Computed properties of ScInSe3 (P3m1)

The formula and the starting structure were drawn at random, so another structure may well be more stable.

The geometry is from PBE+D3(BJ) (GPAW, 550 eV cutoff) under symmetry constraints. Single-point runs followed with LDA (VASP). Values from the machine-learned potential PET-OMat-S+D3(BJ) follow a separate relaxation.

Computing times, on virtual CPUs of a shared server
Method | k-points | One run
PBE+D3(BJ) (GPAW) | 7×7×3 | 72 s on 2 CPUs
LDA (VASP) | 7×7×3 | not given
PET-OMat-S+D3(BJ) | n/a | under 1 s on 1 CPU
One run is the wall time to compute the 5-atom cell from scratch, at fixed geometry with those k-points, plus any analysis of its bands, orbitals and charges, which differs between methods.

Property | Method and value
Band gap (eV) | PBE+D3(BJ) gives 1.00, LDA gives 0.83
Formation energy (eV/atom) | PBE+D3(BJ) gives −1.092, PET-OMat-S+D3(BJ) gives −1.084
Volume per atom (Å³) | PBE+D3(BJ) gives 26.06, PET-OMat-S+D3(BJ) gives 26.14
Bulk modulus (GPa) | PET-OMat-S+D3(BJ) gives 37
Harmonic-mean electron mass (m_e) | PBE+D3(BJ) gives 0.177, LDA gives 0.160
Harmonic-mean hole mass (m_e) | PBE+D3(BJ) gives 0.40, LDA gives 0.37
Shear modulus (GPa) | PET-OMat-S+D3(BJ) gives 17
Highest TO phonon at Γ (cm⁻¹) | PET-OMat-S+D3(BJ) gives 265

In PBE+D3(BJ) the gap is direct; the valence edge is mainly Se p; the conduction edge is mainly Se p and In s.

At 0 K, PBE+D3(BJ) in the program VASP finds no imaginary vibration at the zone centre.

The crystal is trigonal (P3m1). Its primitive cell in fractional coordinates:
a, b, c = 3.974, 3.974, 9.528 Å; α, β, γ = 90°, 90°, 120°
Sc 0 0 0.1705
Se 0.3333 0.6667 0.0316
Se 0.6667 0.3333 0.3335
Se 0 0 0.7319
In 0.6667 0.3333 0.6002

Sc has 6 Se at 2.65 to 2.77 Å; In has 4 Se at 2.54 to 2.62 Å.